Relaxed crystal structures

BaTc2P2 (I4/mmm), relaxed in r2SCAN:
{"group": "I4/mmm", "cell": {"a": 4.052, "c": 12.432}, "sites": [["Ba", "2a", 0, 0, 0], ["Tc", "4d", 0, 0.5, 0.25], ["P", "4e", 0, 0, 0.3462]]}

LaTc2P2 (I4/mmm), relaxed in r2SCAN:
{"group": "I4/mmm", "cell": {"a": 4.175, "c": 10.238}, "sites": [["La", "2a", 0, 0, 0], ["Tc", "4d", 0, 0.5, 0.25], ["P", "4e", 0, 0, 0.3537]]}

CaTc2P2 (I4/mmm), relaxed in PBEsol:
{"group": "I4/mmm", "cell": {"a": 4.106, "c": 9.563}, "sites": [["Ca", "2a", 0, 0, 0], ["Tc", "4d", 0, 0.5, 0.25], ["P", "4e", 0, 0, 0.3682]]}

CaTc2P2 (I4/mmm), relaxed in r2SCAN:
{"group": "I4/mmm", "cell": {"a": 4.127, "c": 9.715}, "sites": [["Ca", "2a", 0, 0, 0], ["Tc", "4d", 0, 0.5, 0.25], ["P", "4e", 0, 0, 0.3651]]}

BaMo2P2 (I4/mmm), relaxed in PBEsol:
{"group": "I4/mmm", "cell": {"a": 3.849, "c": 13.641}, "sites": [["Ba", "2a", 0, 0, 0], ["Mo", "4d", 0, 0.5, 0.25], ["P", "4e", 0, 0, 0.3634]]}

YbRh2P2 (I4/mmm), relaxed in r2SCAN:
{"group": "I4/mmm", "cell": {"a": 3.957, "c": 9.754}, "sites": [["Yb", "2a", 0, 0, 0], ["Rh", "4d", 0, 0.5, 0.25], ["P", "4e", 0, 0, 0.3872]]}
